Relaxed point defects in Cu2HgSnTe4 (I-4)

Each is one defect in a periodic cell, named by the atoms that it adds and removes. Nearby atoms may have rearranged, and its site needn't be the most stable one. Unless it was free, the lattice is the bulk crystal's, which may come from another functional.

One Hg vacancy (Cu12Hg5Sn6Te24), relaxed in r2SCAN+rVV10:
47
Lattice="3.0948 -9.2845 -6.2013 3.0948 9.2845 -6.2013 12.3793 24.7585 0" pbc="T T T"
Cu 12.3 12.31 -12.315
Te 17.264 23.156 -10.863
Te 10.869 10.963 -10.661
Cu 6.194 3.1 -9.289
Hg 9.286 6.203 -9.295
Cu 12.268 15.434 -9.26
Hg 15.467 18.561 -9.304
Hg 15.507 24.762 -9.322
Te 7.892 10.833 -7.94
Te 10.683 13.929 -7.942
Te 4.666 -4.439 -7.752
Te 4.699 7.982 -7.76
Te 10.863 7.991 -7.768
Te 13.872 16.772 -7.768
Te 13.908 22.99 -7.767
Te 4.665 1.763 -7.728
Te 7.726 4.435 -7.73
Te 10.799 20.346 -7.732
Cu 9.211 9.36 -6.298
Sn 6.245 12.307 -6.262
Sn 12.324 12.438 -6.267
Cu 9.357 15.395 -6.292
Cu 3.103 -3.089 -6.206
Sn 12.365 18.57 -6.201
Sn 12.373 24.767 -6.187
Sn 6.287 0.045 -6.148
Cu 3.179 3.168 -6.104
Sn 6.121 6.145 -6.139
Te 4.438 -1.513 -4.664
Te 7.968 7.738 -4.703
Te 4.424 10.845 -4.655
Te 10.604 10.837 -4.668
Te 7.947 13.914 -4.67
Te 10.583 17.012 -4.672
Te 14.141 20.115 -4.64
Te 10.579 23.226 -4.632
Te 14.18 26.284 -4.629
Te 4.649 4.493 -4.46
Cu 3.142 6.094 -3.169
Cu 9.281 18.642 -3.163
Hg 6.19 9.247 -3.112
Cu 9.261 12.368 -3.108
Hg 12.362 21.686 -3.061
Cu 3.201 0.053 -3.037
Te 4.621 7.483 -1.565
Te 10.842 19.882 -1.508
Cu 12.377 24.752 -0.012
